Relaxed structures from a DFT study of F on Se's site in free-standing monolayer MoSSe (Janus 2H)

They can include metastable forms and reference structures, such as a clean host or a free molecule. Learned potentials proposed many of the starting structures, and made any amorphous part.

A slab (FMo36S36Se35, charge +2, net moment 1 μB), relaxed in r2SCAN+rVV10:
108
Lattice="19.4219 0 0 -9.7109 16.8198 0 0 0 19" pbc="T T F"
Se 6.455 1.868 7.841
Se 9.71 1.868 7.834
Se 12.966 1.867 7.838
Se 4.844 4.665 7.838
Se 8.088 4.668 7.828
Se 11.331 4.668 7.825
Se 14.577 4.665 7.831
Se -3.228 7.459 7.836
Se 3.228 7.458 7.84
Se 6.469 7.472 7.828
Se 9.709 7.474 7.823
Se 12.95 7.473 7.823
Se -4.856 10.278 7.831
Se -1.617 10.268 7.841
Se 1.618 10.267 7.842
Se 4.856 10.278 7.834
Se 8.091 10.282 7.826
Se 11.328 10.282 7.825
Se -6.483 13.098 7.838
Se -3.247 13.089 7.842
Se 0 13.082 7.843
Se 3.247 13.089 7.843
Se 6.484 13.098 7.839
Se 9.711 13.094 7.833
Se -1.629 15.89 7.843
Se 1.629 15.889 7.843
Se 3.169 1.875 7.882
Se 16.257 1.874 7.878
Se -1.587 4.607 7.877
Se 1.591 4.607 7.881
Se 0.001 7.432 7.86
Se -8.13 15.943 7.881
Se -4.891 15.907 7.862
Se 4.893 15.906 7.861
Se 8.136 15.943 7.878
F 0.003 1.868 8.399
Mo 6.462 0.007 9.539
Mo 9.712 0.004 9.53
Mo 12.962 0.008 9.537
Mo 4.84 2.805 9.538
Mo 8.087 2.806 9.525
Mo 11.336 2.805 9.522
Mo 14.584 2.804 9.531
Mo 3.231 5.591 9.537
Mo 6.472 5.604 9.522
Mo 9.711 5.605 9.516
Mo 12.949 5.605 9.517
Mo 16.192 5.59 9.53
Mo -1.62 8.394 9.535
Mo 1.619 8.394 9.537
Mo 4.855 8.403 9.524
Mo 8.092 8.409 9.517
Mo 11.328 8.409 9.515
Mo 14.566 8.402 9.52
Mo -3.242 11.21 9.527
Mo 0 11.207 9.533
Mo 3.241 11.211 9.529
Mo 6.48 11.216 9.523
Mo 9.71 11.215 9.519
Mo 12.941 11.216 9.521
Mo -4.869 14.023 9.537
Mo -1.624 14.019 9.533
Mo 1.624 14.019 9.533
Mo 4.87 14.024 9.537
Mo 8.103 14.03 9.534
Mo 11.32 14.029 9.534
Mo 0.002 0.039 9.614
Mo 3.205 0.019 9.576
Mo 16.221 0.019 9.573
Mo -1.583 2.783 9.613
Mo 1.587 2.784 9.616
Mo 0 5.567 9.574
S 9.712 1.876 11.041
S 12.955 1.879 11.048
S 8.094 4.675 11.04
S 11.33 4.675 11.037
S 14.561 4.675 11.046
S -3.245 7.464 11.046
S 6.477 7.474 11.04
S 9.711 7.474 11.034
S 12.944 7.473 11.036
S -4.863 10.273 11.038
S -1.623 10.271 11.046
S 1.622 10.272 11.047
S 4.863 10.275 11.041
S 8.096 10.276 11.038
S 11.326 10.275 11.037
S -6.486 13.08 11.049
S -3.245 13.08 11.047
S 0 13.081 11.046
S 3.245 13.082 11.048
S 6.487 13.081 11.049
S 9.711 13.075 11.049
S -1.621 15.891 11.049
S 1.623 15.892 11.047
S 3.237 1.897 11.098
S 6.47 1.878 11.052
S 16.186 1.897 11.095
S -1.643 4.656 11.095
S 1.642 4.657 11.097
S 4.861 4.675 11.053
S -0.001 7.465 11.064
S 3.243 7.466 11.051
S -8.116 15.871 11.096
S -4.863 15.889 11.066
S 4.866 15.891 11.064
S 8.12 15.872 11.095
S 0.001 1.868 11.177

A slab (FMo36S36Se35, charge +1), relaxed in r2SCAN+rVV10:
108
Lattice="19.4219 0 0 -9.7109 16.8198 0 0 0 19" pbc="T T F"
Se 6.457 1.868 7.841
Se 9.71 1.868 7.832
Se 12.965 1.868 7.836
Se 4.846 4.665 7.838
Se 8.089 4.669 7.827
Se 11.332 4.669 7.825
Se 14.577 4.667 7.833
Se -3.228 7.461 7.837
Se 3.228 7.46 7.839
Se 6.47 7.473 7.826
Se 9.711 7.475 7.823
Se 12.951 7.474 7.825
Se -4.855 10.279 7.832
Se -1.618 10.269 7.839
Se 1.617 10.268 7.839
Se 4.856 10.278 7.831
Se 8.093 10.281 7.825
Se 11.33 10.282 7.826
Se -6.482 13.097 7.84
Se -3.246 13.089 7.841
Se -0.001 13.082 7.838
Se 3.245 13.088 7.837
Se 6.484 13.096 7.837
Se 9.712 13.093 7.836
Se -1.629 15.889 7.841
Se 1.627 15.889 7.838
Se 3.17 1.874 7.884
Se 16.256 1.875 7.879
Se -1.587 4.609 7.88
Se 1.591 4.609 7.882
Se 0.001 7.435 7.86
Se -8.129 15.942 7.884
Se -4.89 15.905 7.863
Se 4.892 15.905 7.858
Se 8.137 15.942 7.879
F 0.004 1.868 8.398
Mo 6.464 0.006 9.537
Mo 9.711 0.002 9.525
Mo 12.96 0.006 9.531
Mo 4.842 2.805 9.537
Mo 8.088 2.805 9.522
Mo 11.335 2.805 9.519
Mo 14.582 2.804 9.531
Mo -3.231 5.593 9.532
Mo 3.231 5.593 9.536
Mo 6.473 5.605 9.521
Mo 9.711 5.606 9.515
Mo 12.949 5.605 9.517
Mo -1.62 8.397 9.533
Mo 1.619 8.397 9.534
Mo 4.855 8.404 9.521
Mo 8.093 8.409 9.515
Mo 11.329 8.409 9.515
Mo 14.566 8.404 9.52
Mo -3.24 11.211 9.525
Mo 0 11.208 9.527
Mo 3.24 11.211 9.524
Mo 6.479 11.215 9.52
Mo 9.711 11.214 9.519
Mo 12.943 11.216 9.521
Mo -4.867 14.022 9.537
Mo -1.622 14.018 9.529
Mo 1.623 14.018 9.526
Mo 4.868 14.022 9.532
Mo 8.103 14.028 9.533
Mo 11.321 14.028 9.536
Mo 0.002 0.038 9.615
Mo 3.207 0.018 9.578
Mo 16.219 0.018 9.571
Mo -1.584 2.784 9.614
Mo 1.587 2.785 9.616
Mo 0 5.57 9.574
S 9.712 1.874 11.043
S 12.951 1.877 11.049
S 8.095 4.675 11.042
S 11.329 4.674 11.04
S 14.56 4.676 11.049
S 6.478 7.475 11.042
S 9.711 7.475 11.038
S 12.944 7.474 11.04
S -4.86 10.275 11.043
S -1.621 10.275 11.049
S 1.622 10.276 11.049
S 4.861 10.276 11.042
S 8.094 10.275 11.041
S 11.327 10.275 11.041
S 0.001 13.082 11.048
S 3.242 13.081 11.048
S 6.483 13.079 11.05
S 1.622 15.889 11.048
S 3.239 1.897 11.1
S 6.473 1.877 11.055
S 16.184 1.896 11.095
S -1.644 4.659 11.096
S 1.643 4.66 11.098
S 4.863 4.677 11.055
S -3.244 7.469 11.05
S -0.001 7.47 11.066
S 3.244 7.47 11.052
S -6.483 13.078 11.054
S -3.241 13.08 11.051
S 9.711 13.073 11.053
S -8.115 15.87 11.099
S -4.859 15.887 11.07
S -1.618 15.889 11.051
S 4.862 15.888 11.063
S 8.117 15.87 11.096
S 0.001 1.869 11.177

A slab (FMo36S36Se35, net moment 1 μB), relaxed in r2SCAN+rVV10:
108
Lattice="19.4219 0 0 -9.7109 16.8198 0 0 0 19" pbc="T T F"
Se 6.462 1.864 7.848
Se 9.713 1.867 7.847
Se 4.843 4.659 7.84
Se 8.091 4.667 7.835
Se 11.339 4.669 7.847
Se 3.222 7.456 7.842
Se 6.469 7.471 7.828
Se 9.714 7.473 7.831
Se 12.956 7.468 7.846
Se -4.852 10.277 7.845
Se 1.614 10.269 7.843
Se 4.853 10.279 7.832
Se 8.093 10.284 7.825
Se 11.334 10.282 7.832
Se -6.475 13.095 7.846
Se -0.001 13.082 7.848
Se 3.242 13.09 7.842
Se 6.483 13.104 7.839
Se 9.716 13.099 7.836
Se 3.191 1.867 7.88
Se 12.97 1.873 7.866
Se 16.267 1.891 7.938
Se -1.596 4.591 7.939
Se 1.573 4.609 7.882
Se 14.587 4.661 7.888
Se -0.007 7.438 7.876
Se -3.229 7.454 7.867
Se -1.619 10.267 7.854
Se -3.242 13.086 7.851
Se -8.113 15.926 7.878
Se -4.879 15.9 7.867
Se -1.625 15.888 7.851
Se 1.628 15.892 7.853
Se 4.883 15.911 7.873
Se 8.125 15.957 7.878
F 0.217 1.743 8.301
Mo 6.467 0.003 9.545
Mo 9.709 0 9.538
Mo 4.846 2.8 9.541
Mo 8.086 2.803 9.532
Mo 11.327 2.802 9.542
Mo 3.228 5.584 9.534
Mo 6.47 5.604 9.522
Mo 9.708 5.606 9.526
Mo 12.945 5.608 9.548
Mo -4.856 8.412 9.541
Mo 1.618 8.403 9.54
Mo 4.853 8.403 9.52
Mo 8.09 8.411 9.516
Mo 11.328 8.412 9.525
Mo -6.477 11.219 9.529
Mo -3.238 11.215 9.538
Mo 0.001 11.211 9.537
Mo 3.239 11.212 9.526
Mo 6.479 11.218 9.518
Mo 9.711 11.218 9.519
Mo -8.094 14.025 9.538
Mo -4.861 14.021 9.544
Mo -1.621 14.018 9.539
Mo 1.621 14.017 9.536
Mo 4.861 14.021 9.537
Mo 8.108 14.035 9.53
Mo 0.018 0.045 9.591
Mo 3.219 0.01 9.576
Mo 12.951 0.004 9.553
Mo 16.207 0.006 9.589
Mo 1.587 2.765 9.593
Mo 14.562 2.795 9.586
Mo -3.232 5.614 9.587
Mo 0.006 5.585 9.592
Mo -1.62 8.405 9.555
Mo 17.743 2.838 9.751
S 8.088 4.676 11.048
S 6.474 7.476 11.041
S 9.705 7.479 11.043
S 4.861 10.276 11.04
S 8.093 10.279 11.039
S 11.323 10.281 11.046
S 6.487 13.083 11.047
S 3.233 1.89 11.095
S 6.471 1.874 11.063
S 9.702 1.87 11.059
S 12.923 1.866 11.084
S 1.645 4.641 11.09
S 4.859 4.674 11.055
S 11.317 4.676 11.06
S 14.549 4.682 11.091
S -3.248 7.498 11.085
S 0.009 7.483 11.081
S 3.243 7.464 11.05
S 12.938 7.485 11.06
S -4.862 10.286 11.058
S -1.618 10.285 11.065
S 1.625 10.279 11.055
S -6.481 13.081 11.06
S -3.239 13.083 11.062
S 0.002 13.081 11.058
S 3.241 13.077 11.053
S 9.71 13.078 11.051
S -8.113 15.876 11.093
S -4.855 15.885 11.077
S -1.62 15.886 11.063
S 1.614 15.882 11.064
S 4.854 15.873 11.078
S 8.132 15.877 11.087
S 16.122 1.849 11.173
S -0.016 1.877 11.156
S -1.634 4.736 11.175

A slab (FMo36S36Se35, charge -1, net moment 2 μB), relaxed in r2SCAN+rVV10:
108
Lattice="19.4219 0 0 -9.7109 16.8198 0 0 0 19" pbc="T T F"
Se 6.46 1.864 7.848
Se 9.717 1.867 7.846
Se 4.845 4.665 7.84
Se 8.094 4.669 7.835
Se 11.345 4.668 7.847
Se 3.226 7.464 7.848
Se 6.472 7.477 7.835
Se 9.717 7.478 7.838
Se 12.96 7.47 7.849
Se 1.616 10.273 7.849
Se 4.856 10.283 7.845
Se 8.097 10.293 7.846
Se 11.332 10.29 7.848
Se -1.624 15.885 7.849
Se 3.191 1.863 7.877
Se 12.977 1.867 7.869
Se 16.268 1.867 7.935
Se -1.586 4.589 7.93
Se 1.59 4.634 7.878
Se 14.596 4.658 7.883
Se -0.003 7.445 7.874
Se -3.222 7.454 7.865
Se -4.852 10.279 7.851
Se -1.618 10.269 7.856
Se -6.485 13.104 7.864
Se -3.244 13.086 7.855
Se 0 13.081 7.851
Se 3.243 13.088 7.855
Se 6.486 13.107 7.867
Se 9.714 13.113 7.881
Se -4.882 15.896 7.873
Se 1.628 15.887 7.855
Se 4.88 15.899 7.89
Se -8.148 15.953 7.928
Se 8.131 15.957 7.932
F 0.209 1.982 8.236
Mo 4.845 2.806 9.538
Mo 8.089 2.803 9.529
Mo 11.332 2.802 9.54
Mo 3.235 5.595 9.539
Mo 6.473 5.605 9.524
Mo 9.713 5.606 9.526
Mo 12.954 5.607 9.546
Mo -4.849 8.41 9.542
Mo 1.617 8.408 9.544
Mo 4.854 8.406 9.529
Mo 8.094 8.411 9.525
Mo 11.334 8.412 9.531
Mo -6.47 11.217 9.542
Mo -3.234 11.214 9.542
Mo 0.001 11.211 9.54
Mo 3.235 11.211 9.537
Mo 6.474 11.215 9.538
Mo 9.714 11.217 9.544
Mo -1.619 14.017 9.54
Mo 1.617 14.015 9.542
Mo -3.239 16.818 9.543
Mo -0.002 16.818 9.537
Mo 3.234 0.016 9.584
Mo 1.591 2.786 9.58
Mo 14.573 2.797 9.581
Mo -3.223 5.611 9.581
Mo 0.013 5.595 9.586
Mo -1.616 8.407 9.555
Mo -8.081 14.025 9.579
Mo -4.856 14.019 9.553
Mo 4.851 14.014 9.559
Mo 8.091 14.024 9.579
Mo 3.233 16.816 9.56
Mo 6.47 16.817 9.613
Mo 17.773 2.816 9.723
Mo 9.705 16.787 9.72
S 8.092 4.674 11.046
S 6.476 7.474 11.046
S 9.711 7.475 11.047
S 3.233 1.9 11.089
S 6.472 1.874 11.057
S 9.705 1.87 11.055
S 12.931 1.868 11.081
S 1.645 4.651 11.09
S 4.863 4.676 11.055
S 11.325 4.674 11.057
S 14.561 4.68 11.085
S -3.239 7.491 11.083
S 0.009 7.485 11.083
S 3.242 7.47 11.057
S 12.947 7.48 11.06
S -4.853 10.28 11.063
S -1.616 10.283 11.067
S 1.62 10.278 11.062
S 4.855 10.272 11.054
S 8.093 10.274 11.056
S 11.333 10.276 11.059
S -6.461 13.071 11.081
S -3.232 13.081 11.067
S -0.002 13.08 11.062
S 3.228 13.072 11.068
S 6.466 13.067 11.079
S 9.716 13.072 11.083
S -4.842 15.887 11.082
S -1.618 15.886 11.062
S 1.606 15.881 11.068
S 4.83 15.87 11.099
S -0.005 1.865 11.165
S 16.138 1.862 11.161
S -1.621 4.717 11.155
S 8.064 15.846 11.159
S -8.056 15.86 11.151

A slab (FMo36S36Se35, charge -1), relaxed in r2SCAN+rVV10:
108
Lattice="19.4219 0 0 -9.7109 16.8198 0 0 0 19" pbc="T T F"
Se 9.702 1.865 7.844
Se 12.952 1.859 7.836
Se 8.078 4.667 7.849
Se 11.329 4.665 7.828
Se 14.58 4.653 7.821
Se -3.214 7.451 7.833
Se 6.463 7.465 7.849
Se 9.707 7.473 7.827
Se 12.955 7.471 7.818
Se -4.852 10.281 7.824
Se -1.612 10.269 7.837
Se 4.848 10.272 7.844
Se 8.086 10.282 7.828
Se 11.329 10.288 7.818
Se -6.484 13.115 7.834
Se -3.241 13.092 7.837
Se -0.002 13.08 7.844
Se 3.236 13.082 7.846
Se 6.467 13.09 7.836
Se 9.702 13.105 7.822
Se 1.618 15.883 7.846
Se 6.444 1.873 7.871
Se 16.217 1.864 7.86
Se -1.548 4.609 7.857
Se 4.831 4.657 7.899
Se 0.016 7.432 7.876
Se 3.225 7.445 7.871
Se 1.619 10.262 7.853
Se -4.883 15.919 7.878
Se -1.631 15.892 7.853
Se 4.869 15.893 7.851
Se 8.106 15.917 7.862
Se -8.11 15.981 7.858
Se 3.132 1.899 7.952
Se 1.593 4.56 7.954
F -0.365 1.663 8.126
Mo -0.024 0.083 9.55
Mo -1.563 2.742 9.549
Mo 8.094 2.8 9.543
Mo 11.334 2.799 9.524
Mo 14.567 2.798 9.527
Mo 9.715 5.606 9.521
Mo 12.956 5.601 9.509
Mo 16.196 5.57 9.514
Mo -4.849 8.402 9.508
Mo -1.613 8.402 9.532
Mo 4.853 8.412 9.543
Mo 8.094 8.414 9.521
Mo 11.333 8.412 9.506
Mo -6.478 11.223 9.508
Mo -3.237 11.212 9.518
Mo -0.002 11.21 9.533
Mo 3.236 11.214 9.536
Mo 6.472 11.219 9.524
Mo 9.71 11.224 9.509
Mo -4.858 14.024 9.533
Mo -1.621 14.015 9.534
Mo 1.617 14.015 9.535
Mo 4.856 14.019 9.535
Mo 8.088 14.019 9.527
Mo 11.304 14.045 9.514
Mo 0.001 16.817 9.536
Mo 3.24 16.818 9.535
Mo 3.229 0.017 9.598
Mo 6.474 0.002 9.558
Mo 16.191 0.004 9.553
Mo 4.863 2.796 9.6
Mo 0.009 5.587 9.595
Mo 3.234 5.614 9.599
Mo 6.477 5.608 9.553
Mo 1.62 8.406 9.557
Mo 1.664 2.823 9.784
S 11.34 4.674 11.038
S 14.57 4.669 11.038
S -3.238 7.451 11.033
S 9.721 7.481 11.037
S 12.952 7.474 11.028
S -4.861 10.275 11.03
S -1.627 10.276 11.048
S 8.1 10.287 11.038
S 11.33 10.284 11.028
S -6.496 13.093 11.034
S -3.242 13.074 11.049
S 9.711 13.087 11.039
S 6.503 1.864 11.091
S 9.722 1.868 11.056
S 12.951 1.87 11.053
S 16.201 1.886 11.063
S -1.639 4.62 11.062
S 4.876 4.683 11.099
S 8.109 4.675 11.06
S -0.011 7.484 11.082
S 3.247 7.501 11.091
S 6.485 7.488 11.059
S 1.616 10.287 11.064
S 4.861 10.287 11.055
S -0.003 13.079 11.056
S 3.237 13.083 11.057
S 6.476 13.083 11.053
S -8.147 15.894 11.062
S -4.85 15.87 11.084
S -1.611 15.878 11.065
S 1.62 15.883 11.057
S 4.854 15.884 11.065
S 8.117 15.891 11.063
S 3.303 1.849 11.182
S 0.004 1.872 11.151
S 1.633 4.735 11.18

A slab (FMo36S36Se35, charge -1), relaxed in HSE06:
108
Lattice="19.289 0 0 -9.6445 16.7047 0 0 0 19" pbc="T T F"
Se 12.86 1.846 7.843
Se 11.25 4.633 7.836
Se 14.478 4.623 7.825
Se -3.193 7.402 7.836
Se 9.639 7.421 7.835
Se 12.865 7.42 7.823
Se -4.819 10.211 7.828
Se -1.6 10.2 7.842
Se 8.03 10.21 7.836
Se 11.251 10.216 7.823
Se -6.438 13.023 7.837
Se -3.218 13.003 7.843
Se 6.422 12.998 7.843
Se 9.635 13.012 7.826
Se 16.092 1.849 7.858
Se 6.401 1.862 7.881
Se 9.635 1.853 7.852
Se -1.538 4.585 7.861
Se 4.799 4.627 7.911
Se 8.023 4.635 7.859
Se 0.018 7.386 7.881
Se 3.205 7.395 7.881
Se 6.419 7.414 7.859
Se 1.608 10.193 7.86
Se 4.815 10.201 7.852
Se -0.002 12.991 7.85
Se 3.212 12.991 7.852
Se -4.845 15.81 7.882
Se -1.619 15.784 7.86
Se 1.605 15.775 7.852
Se 4.83 15.781 7.854
Se 8.041 15.797 7.86
Se -8.049 15.867 7.863
Se 3.117 1.893 7.965
Se 1.591 4.533 7.966
F -0.379 1.642 8.13
Mo 16.076 0.001 9.545
Mo -0.033 0.071 9.537
Mo -1.566 2.721 9.536
Mo 8.041 2.781 9.544
Mo 11.255 2.78 9.524
Mo 14.466 2.779 9.522
Mo 16.085 5.534 9.508
Mo 9.649 5.568 9.522
Mo 12.867 5.563 9.507
Mo -4.817 8.345 9.504
Mo -1.603 8.346 9.528
Mo 4.821 8.356 9.544
Mo 8.039 8.357 9.522
Mo 11.256 8.355 9.504
Mo -6.434 11.145 9.504
Mo -3.216 11.135 9.515
Mo -0.002 11.134 9.531
Mo 3.213 11.138 9.535
Mo 6.428 11.141 9.523
Mo 9.644 11.146 9.507
Mo -4.825 13.928 9.529
Mo -1.609 13.919 9.531
Mo 1.605 13.919 9.533
Mo 4.821 13.922 9.532
Mo 8.032 13.923 9.522
Mo 11.227 13.948 9.509
Mo 0.001 16.702 9.535
Mo 3.216 16.702 9.532
Mo 3.211 0.011 9.593
Mo 6.431 0.002 9.557
Mo 4.835 2.777 9.602
Mo 0.006 5.556 9.591
Mo 3.214 5.581 9.602
Mo 6.435 5.571 9.556
Mo 1.61 8.351 9.557
Mo 1.667 2.815 9.795
S 9.657 1.855 11.049
S 12.862 1.857 11.042
S 16.088 1.872 11.049
S -1.63 4.586 11.046
S 11.264 4.643 11.031
S 14.471 4.637 11.027
S -3.217 7.401 11.021
S 9.656 7.431 11.029
S 12.864 7.423 11.018
S -4.829 10.205 11.019
S -1.617 10.206 11.038
S 4.827 10.219 11.049
S 8.045 10.217 11.03
S 11.253 10.213 11.018
S -6.451 13.003 11.021
S -3.22 12.984 11.038
S -0.004 12.99 11.046
S 3.214 12.994 11.049
S 6.432 12.995 11.043
S 9.644 12.998 11.027
S -8.095 15.785 11.046
S 1.609 15.774 11.049
S 8.059 15.782 11.049
S 6.462 1.849 11.086
S 0.001 1.858 11.127
S 8.055 4.644 11.054
S 4.843 4.652 11.094
S -0.013 7.437 11.072
S 6.442 7.438 11.054
S 3.224 7.455 11.085
S 1.604 10.218 11.056
S -4.815 15.758 11.074
S -1.599 15.768 11.057
S 4.82 15.775 11.054
S 3.292 1.825 11.177
S 1.618 4.719 11.175

A slab (FMo36S36Se35, charge -1), relaxed in HSE06:
108
Lattice="19.289 0 0 -9.6445 16.7047 0 0 0 19" pbc="T T F"
Se 6.423 1.854 7.85
Se 4.821 4.639 7.842
Se 8.043 4.64 7.844
Se 3.21 7.419 7.85
Se 6.432 7.429 7.844
Se 9.652 7.428 7.849
Se 16.145 1.845 7.935
Se 3.19 1.855 7.868
Se 9.65 1.855 7.851
Se 12.883 1.854 7.873
Se -1.581 4.549 7.937
Se 1.594 4.618 7.868
Se 11.267 4.638 7.856
Se 14.494 4.625 7.891
Se -3.203 7.4 7.871
Se -0.004 7.398 7.871
Se 12.87 7.419 7.859
Se -4.822 10.208 7.859
Se -1.609 10.198 7.858
Se 1.604 10.203 7.851
Se 4.824 10.214 7.851
Se 8.043 10.222 7.856
Se 11.253 10.22 7.859
Se -6.445 13.015 7.871
Se -3.224 12.996 7.858
Se -0.002 12.991 7.853
Se 3.219 12.997 7.859
Se 6.439 13.014 7.873
Se 9.645 13.023 7.891
Se -8.103 15.844 7.937
Se -4.846 15.786 7.87
Se -1.613 15.776 7.851
Se 1.613 15.778 7.859
Se 4.84 15.787 7.894
Se 8.063 15.843 7.934
F 0.27 2.009 8.159
Mo 6.428 0 9.535
Mo 1.589 2.773 9.545
Mo 4.819 2.791 9.53
Mo 8.036 2.785 9.527
Mo 11.252 2.782 9.539
Mo 3.219 5.561 9.53
Mo 6.433 5.57 9.523
Mo 9.648 5.568 9.528
Mo 12.864 5.568 9.546
Mo -1.605 8.348 9.548
Mo -4.815 8.352 9.542
Mo 1.607 8.35 9.536
Mo 4.822 8.35 9.527
Mo 8.039 8.355 9.528
Mo 11.257 8.355 9.534
Mo -6.427 11.142 9.542
Mo -3.213 11.137 9.538
Mo -0.001 11.134 9.534
Mo 3.211 11.134 9.533
Mo 6.428 11.138 9.539
Mo 9.646 11.141 9.546
Mo -4.825 13.924 9.548
Mo -1.61 13.921 9.534
Mo 1.603 13.918 9.537
Mo -0.004 16.702 9.533
Mo 3.214 0.023 9.568
Mo 14.466 2.773 9.579
Mo -3.201 5.571 9.579
Mo 0.02 5.556 9.568
Mo -8.028 13.931 9.579
Mo 4.815 13.914 9.556
Mo 8.027 13.925 9.578
Mo 3.206 16.701 9.556
Mo 6.423 16.7 9.608
Mo 17.635 2.776 9.718
Mo 9.614 16.668 9.717
S 6.428 1.861 11.044
S 9.637 1.856 11.046
S 4.831 4.645 11.044
S 8.038 4.642 11.039
S 3.219 7.42 11.044
S 6.432 7.424 11.04
S 9.646 7.425 11.043
S 1.607 10.206 11.049
S 4.818 10.202 11.046
S -0.005 12.99 11.05
S -1.61 15.777 11.049
S 0.002 1.857 11.135
S 3.208 1.894 11.063
S 12.837 1.852 11.073
S 1.637 4.615 11.063
S 11.248 4.641 11.051
S 14.462 4.646 11.075
S -1.599 4.682 11.138
S -3.214 7.439 11.073
S 0.011 7.428 11.064
S 12.861 7.428 11.054
S -4.819 10.21 11.054
S -1.605 10.211 11.055
S 8.036 10.205 11.051
S 11.256 10.207 11.054
S -6.416 12.986 11.072
S -3.211 12.993 11.055
S 3.201 12.981 11.057
S 6.415 12.975 11.073
S 9.647 12.986 11.075
S -7.997 15.762 11.137
S -4.813 15.784 11.064
S 1.591 15.77 11.057
S 4.792 15.759 11.086
S 16.015 1.844 11.158
S 7.998 15.731 11.157

A slab (FMo36S36Se35, charge -2, net moment 1 μB), relaxed in r2SCAN+rVV10:
108
Lattice="19.4219 0 0 -9.7109 16.8198 0 0 0 19" pbc="T T F"
Se 6.435 1.872 7.823
Se 9.705 1.865 7.794
Se 12.967 1.86 7.783
Se 16.233 1.863 7.798
Se -1.554 4.565 7.833
Se 4.825 4.654 7.846
Se 8.076 4.664 7.797
Se 11.331 4.665 7.776
Se 14.586 4.659 7.772
Se 0.011 7.419 7.827
Se 3.221 7.439 7.823
Se -3.21 7.454 7.772
Se 6.459 7.464 7.797
Se 9.706 7.472 7.774
Se 12.958 7.473 7.764
Se -4.847 10.283 7.767
Se -1.609 10.266 7.786
Se 1.617 10.259 7.802
Se 4.849 10.274 7.793
Se 8.088 10.283 7.775
Se 11.333 10.288 7.764
Se -6.478 13.116 7.773
Se -3.242 13.095 7.786
Se -0.001 13.081 7.792
Se 3.239 13.084 7.794
Se 6.476 13.102 7.782
Se 9.71 13.105 7.772
Se -4.897 15.922 7.828
Se -1.635 15.893 7.802
Se 1.621 15.885 7.795
Se 4.88 15.899 7.797
Se 8.114 15.931 7.8
Se -8.151 15.995 7.833
F -0.334 1.676 7.88
Se 3.122 1.894 7.908
Se 1.584 4.557 7.908
Mo 6.467 0 9.506
Mo 12.955 -0.001 9.482
Mo 16.197 0.007 9.497
Mo -0.038 0.236 9.506
Mo -1.435 2.65 9.506
Mo 4.853 2.799 9.55
Mo 8.091 2.798 9.491
Mo 11.339 2.796 9.471
Mo 14.565 2.815 9.476
Mo 0.008 5.58 9.55
Mo 3.232 5.605 9.55
Mo 6.473 5.605 9.5
Mo 9.713 5.605 9.467
Mo 12.957 5.605 9.457
Mo 16.179 5.595 9.47
Mo -4.841 8.408 9.452
Mo -1.615 8.399 9.481
Mo 1.615 8.402 9.505
Mo 4.851 8.41 9.49
Mo 8.092 8.412 9.467
Mo 11.335 8.413 9.451
Mo -6.468 11.226 9.452
Mo -3.236 11.213 9.464
Mo -0.001 11.211 9.481
Mo 3.235 11.212 9.483
Mo 6.472 11.225 9.471
Mo 9.715 11.221 9.457
Mo -4.862 14.024 9.482
Mo -1.62 14.015 9.481
Mo 1.617 14.015 9.482
Mo 4.859 14.022 9.482
Mo 8.102 14.009 9.476
Mo 11.317 14.017 9.47
Mo -0.001 16.817 9.484
Mo 3.22 0.02 9.551
Mo 1.624 2.803 9.739
S 6.497 1.862 11.037
S 9.723 1.868 11.002
S 12.959 1.87 11.001
S 16.233 1.898 10.988
S -1.643 4.579 10.987
S 8.107 4.674 11.006
S 11.34 4.674 10.983
S 14.568 4.675 10.99
S -3.239 7.462 10.991
S -0.016 7.478 11.032
S 3.243 7.497 11.037
S 6.483 7.486 11.005
S 9.721 7.481 10.98
S 12.956 7.48 10.971
S -4.857 10.277 10.977
S -1.626 10.277 10.995
S 1.615 10.285 11.011
S 4.861 10.289 11.001
S 8.099 10.286 10.983
S 11.337 10.283 10.971
S -6.486 13.086 10.991
S -3.242 13.075 10.995
S -0.002 13.08 11.003
S 3.238 13.084 11.003
S 6.481 13.09 11.001
S 9.715 13.081 10.99
S -8.184 15.91 10.988
S -4.859 15.869 11.033
S -1.614 15.878 11.012
S 1.622 15.884 11.004
S 4.864 15.889 11.012
S 8.144 15.912 10.987
S 3.292 1.85 11.137
S 1.63 4.727 11.136
S 4.872 4.681 11.051
S 0.035 1.888 11.236
